Relaxed surfaces of Ba3Au3Zn (Cmcm)

Miller indices refer to the conventional cell with roughly a = 4.6 Å, b = 12.0 Å, c = 15.4 Å. A slab's termination, or an adsorbate's site, needn't be the most stable one. Unless it was free, the lattice is the bulk crystal's, which may come from another functional.

A (113) slab (24 Au, 24 Ba and 8 Zn atoms), relaxed in r2SCAN+rVV10 with the first 24 atoms held:
56
Lattice="6.3033 0 0 -1.7406 20.2909 0 0 0 28.2744" pbc="T T F"
Au -0.04 8.904 11.746
Au 1.481 15.66 11.74
Ba 1.244 12.164 11.897
Ba 4.614 14.717 12.479
Ba 3.211 4.374 12.738
Au 1.892 1.36 12.759
Zn 0 6.406 12.794
Au 4.411 11.452 12.829
Ba 3.093 8.439 12.851
Ba -0.051 18.387 13.109
Ba 5.059 0.648 13.691
Au 0.04 3.908 13.843
Au 3.082 17.443 13.849
Zn 1.521 15.305 14.426
Au 4.742 6.411 15.009
Au -0.04 13.167 15.003
Ba -0.277 9.672 15.16
Ba 3.093 12.224 15.742
Ba 1.69 1.881 16.001
Au -1.369 19.158 16.022
Zn 4.782 3.913 16.057
Ba 1.572 5.946 16.114
Au 2.89 8.96 16.092
Ba 4.732 15.894 16.372
Zn 4.519 20.148 8.212
Ba 2.756 14.669 8.619
Au 2.953 18.056 8.696
Au 1.581 11.489 8.855
Ba -0.214 17.218 9.141
Ba 4.841 6.845 9.338
Ba 4.696 10.945 9.482
Ba 3.254 0.652 9.647
Au -0.358 13.994 9.588
Au 3.356 4.016 9.653
Zn 1.651 8.981 9.731
Ba 0.234 3.228 10.437
Au 1.681 6.423 10.6
Au -1.581 20.051 10.781
Zn 3.106 17.81 11.246
Ba 1.768 18.425 16.85
Au 1.579 15.043 17.046
Au 4.945 1.41 17.129
Zn -0.077 12.337 17.365
Au 4.672 10.367 18.147
Au 3.148 3.963 18.225
Ba 4.561 7.04 18.387
Zn 3.184 1.5 19.099
Au 1.681 13.061 19.077
Au 1.426 6.332 19.222
Ba 1.537 9.781 19.177
Ba -1.529 19.502 19.344
Ba 0.023 3.436 19.546
Au 4.799 16.187 19.606
Au 1.618 19.37 19.917
Ba 4.755 12.923 20.236
Ba 1.651 16.084 20.266

A (114) slab (24 Au, 24 Ba and 8 Zn atoms), relaxed in r2SCAN+rVV10:
56
Lattice="6.3033 0 0 -0.2197 23.0162 0 0 0 26.1621" pbc="T T F"
Ba 3.035 22.957 7.776
Au 3.538 3.263 8.14
Ba 4.533 6.413 8.259
Au 1.533 11.339 8.461
Ba 2.813 14.52 8.589
Au -0.202 22.353 8.805
Ba 0.35 2.794 8.908
Zn 1.535 8.697 8.944
Ba 4.654 10.641 8.932
Zn 4.597 20.207 9.155
Au 3.074 17.898 9.25
Ba -0.155 16.978 9.415
Au 1.497 6.07 9.549
Au 5.999 13.68 9.476
Au 1.984 0.589 10.781
Ba 1.525 20.322 10.791
Au 6.081 8.258 10.853
Ba 3.24 3.612 11.308
Zn 6.128 5.644 11.561
Ba 1.255 11.518 11.578
Au 4.703 19.27 11.591
Au 1.442 14.99 11.675
Zn 3.059 17.128 11.79
Ba 4.873 22.859 11.793
Ba 3.049 7.656 11.981
Au 0.062 3.043 12.296
Au 4.426 10.652 12.28
Ba 4.537 13.982 12.424
Ba 0.026 17.4 13.738
Au 4.72 5.322 13.866
Au 0.137 20.73 13.882
Ba 1.734 0.709 14.182
Ba 5.993 8.523 14.369
Zn 1.503 14.254 14.372
Au 3.121 16.391 14.487
Zn 4.958 2.721 14.602
Au 6.163 12.112 14.572
Ba 3.308 19.863 14.584
Ba 1.543 4.753 14.854
Au 5.005 0.107 15.309
Au 2.799 7.776 15.381
Ba 3.038 11.059 15.371
Au 3.285 2.295 16.613
Ba 4.717 14.404 16.747
Au 4.867 17.702 16.686
Au 1.489 13.483 16.912
Zn -0.034 11.174 17.007
Ba -0.091 20.741 17.23
Zn 3.027 22.685 17.218
Ba 4.433 5.571 17.254
Au 4.764 9.028 17.357
Ba 1.749 16.862 17.574
Au 3.03 20.042 17.701
Ba 0.249 1.953 17.903
Au 1.245 5.103 18.022
Ba 1.528 8.424 18.386

A (136) slab (36 Au, 36 Ba and 12 Zn atoms), relaxed in r2SCAN+rVV10:
84
Lattice="8.8362 0 0 1.8565 23.8505 0 0 0 28.7961" pbc="T T F"
Au 6.712 21.424 8.224
Ba 9.894 20.755 8.267
Ba 5.94 0.758 8.8
Ba 6.844 8.212 8.816
Au 2.055 23.732 9.064
Au 1.071 7.949 9.46
Ba 2.024 2.465 9.803
Zn 9.836 17.664 9.83
Zn 8.913 5.543 9.893
Ba 6.448 18.496 9.992
Au 8.768 10.612 10.125
Ba 9.593 13.848 10.138
Au 7.734 3.198 10.215
Ba 3.146 10.587 10.235
Au 3.139 19.102 10.16
Ba 4.493 22.198 10.619
Au 7.861 21.663 10.786
Ba 3.356 6.219 10.904
Au 6.608 5.834 11.148
Au 4.159 13.637 11.157
Zn 5.453 3.39 11.439
Zn 6.42 15.149 11.674
Au 4.441 0.965 11.798
Au 5.387 8.616 11.77
Au 8.608 16.538 11.762
Ba 7.829 0.271 12.027
Ba 6.522 11.661 12.272
Ba 3.211 16.476 12.263
Ba 8.686 8.329 12.4
Au 4.618 19.517 12.638
Ba 9.972 19.947 12.574
Au 1.079 11.611 12.738
Au 3.323 3.639 13.008
Ba 8.836 4.11 13.08
Zn 2.27 1.173 13.323
Zn 3.178 13.008 13.548
Ba 6.547 21.94 13.844
Au 3.169 22.565 13.81
Au 2.084 6.487 13.99
Au 5.393 14.482 13.998
Ba 5.364 6.254 14.341
Ba 3.293 9.562 14.415
Ba 8.798 14.397 14.381
Ba 6.727 17.705 14.455
Au 6.698 9.477 14.798
Au 10.007 17.472 14.806
Au 8.922 1.394 14.987
Ba 5.544 2.019 14.952
Zn 8.913 10.951 15.248
Zn 9.821 22.786 15.473
Ba 3.255 19.849 15.716
Au 8.768 20.32 15.788
Au 2.175 12.348 16.058
Ba 2.119 4.012 16.222
Au 7.473 4.442 16.158
Ba 3.405 15.63 16.396
Ba 8.88 7.483 16.533
Ba 5.569 12.298 16.524
Ba 4.262 23.688 16.769
Au 3.483 7.421 17.034
Au 6.704 15.343 17.026
Au 7.65 22.994 16.998
Zn 5.671 8.81 17.122
Zn 6.638 20.569 17.358
Au 7.932 10.322 17.639
Au 5.483 18.125 17.648
Ba 8.736 17.74 17.892
Au 4.23 2.296 18.01
Ba 7.598 1.761 18.178
Au 8.952 4.857 18.637
Ba 8.945 13.372 18.561
Au 4.357 20.762 18.581
Ba 2.498 10.111 18.658
Au 3.323 13.347 18.671
Ba 5.644 5.463 18.805
Zn 3.178 18.417 18.903
Zn 2.255 6.295 18.966
Ba 10.067 21.494 18.993
Au 2.184 16.01 19.336
Au 1.199 0.227 19.732
Ba 5.247 15.747 19.98
Ba 6.151 23.201 19.996
Ba 2.197 3.204 20.529
Au 5.379 2.535 20.572

A (113) slab (48 Au, 48 Ba and 16 Zn atoms), relaxed in r2SCAN+rVV10 with the first 42 atoms held:
112
Lattice="12.6066 0 0 -1.7406 20.2909 0 0 0 28.8515" pbc="T T F"
Ba 4.614 14.717 12.479
Ba 10.917 14.717 12.479
Ba 3.211 4.374 12.738
Ba 9.514 4.374 12.738
Au 1.892 1.36 12.759
Au 8.196 1.36 12.759
Zn 0 6.406 12.794
Zn 6.303 6.406 12.794
Au 4.411 11.452 12.829
Au 10.714 11.452 12.829
Ba 3.093 8.439 12.851
Ba 9.396 8.439 12.851
Ba -0.051 18.387 13.109
Ba 6.253 18.387 13.109
Ba 5.059 0.648 13.691
Ba 11.362 0.648 13.691
Au 0.04 3.908 13.843
Au 6.344 3.908 13.843
Au 3.082 17.443 13.849
Au 9.385 17.443 13.849
Zn 1.521 15.305 14.426
Zn 7.824 15.305 14.426
Au 4.742 6.411 15.009
Au 11.045 6.411 15.009
Au -0.04 13.167 15.003
Au 6.263 13.167 15.003
Ba -0.277 9.672 15.16
Ba 6.027 9.672 15.16
Ba 3.093 12.224 15.742
Ba 9.396 12.224 15.742
Ba 1.69 1.881 16.001
Ba 7.993 1.881 16.001
Au -1.369 19.158 16.022
Au 4.934 19.158 16.022
Zn 4.782 3.913 16.057
Zn 11.086 3.913 16.057
Ba 1.572 5.946 16.114
Ba 7.875 5.946 16.114
Au 2.89 8.96 16.092
Au 9.194 8.96 16.092
Ba 4.732 15.894 16.372
Ba 11.035 15.894 16.372
Zn 10.78 20.123 8.196
Ba 2.718 14.597 8.608
Ba 8.997 14.68 8.611
Au 2.772 17.85 8.738
Au 9.158 18.056 8.675
Au 1.543 11.468 8.952
Au 7.848 11.511 8.958
Ba -0.324 17.187 9.118
Ba 5.97 17.283 9.065
Ba 4.787 6.83 9.311
Ba 11.105 6.815 9.328
Ba 10.966 10.945 9.518
Ba 4.679 10.954 9.53
Ba 3.367 0.564 9.615
Au 3.431 3.933 9.643
Au -0.38 13.966 9.602
Au 5.925 14.029 9.593
Au 9.703 3.943 9.656
Zn 1.587 8.954 9.744
Zn 7.876 8.982 9.736
Ba 9.6 0.607 9.777
Ba 0.287 3.201 10.411
Ba 6.569 3.266 10.521
Au 1.672 6.41 10.613
Au 7.964 6.443 10.609
Au 4.682 19.996 10.727
Au -1.524 20.049 10.755
Zn 9.392 17.859 11.248
Zn 3.088 17.864 11.28
Au 1.485 15.668 11.63
Au 7.769 15.717 11.609
Au -0.146 8.865 11.725
Au 6.159 8.873 11.737
Ba 1.259 12.213 12.004
Ba 7.564 12.244 12.006
Ba 1.781 18.367 16.846
Ba 8.086 18.397 16.847
Au 4.927 1.446 17.115
Au 11.232 1.455 17.127
Au 1.576 14.893 17.243
Au 7.861 14.943 17.221
Zn 6.258 12.747 17.572
Zn -0.047 12.751 17.604
Au 4.664 10.615 18.125
Au 10.869 10.562 18.096
Au 3.122 3.877 18.242
Au 9.413 3.91 18.239
Ba 4.517 7.054 18.331
Ba 10.799 7.119 18.44
Zn 3.21 1.337 19.115
Zn 9.499 1.366 19.107
Ba 1.485 9.713 19.075
Au 1.383 6.377 19.196
Au 7.654 6.387 19.209
Ba 7.718 9.756 19.236
Au 9.725 16.645 19.249
Au 3.42 16.581 19.258
Ba -1.621 19.665 19.333
Ba 4.666 19.657 19.322
Ba -0.02 3.505 19.523
Ba 6.299 3.489 19.54
Ba 9.669 13.424 19.733
Ba 3.375 13.328 19.787
Au 1.497 19.099 19.893
Au 7.802 19.143 19.9
Au 6.573 12.761 20.114
Au 0.188 12.555 20.176
Ba 0.348 15.93 20.241
Ba 6.627 16.013 20.243
Zn 11.172 10.488 20.656
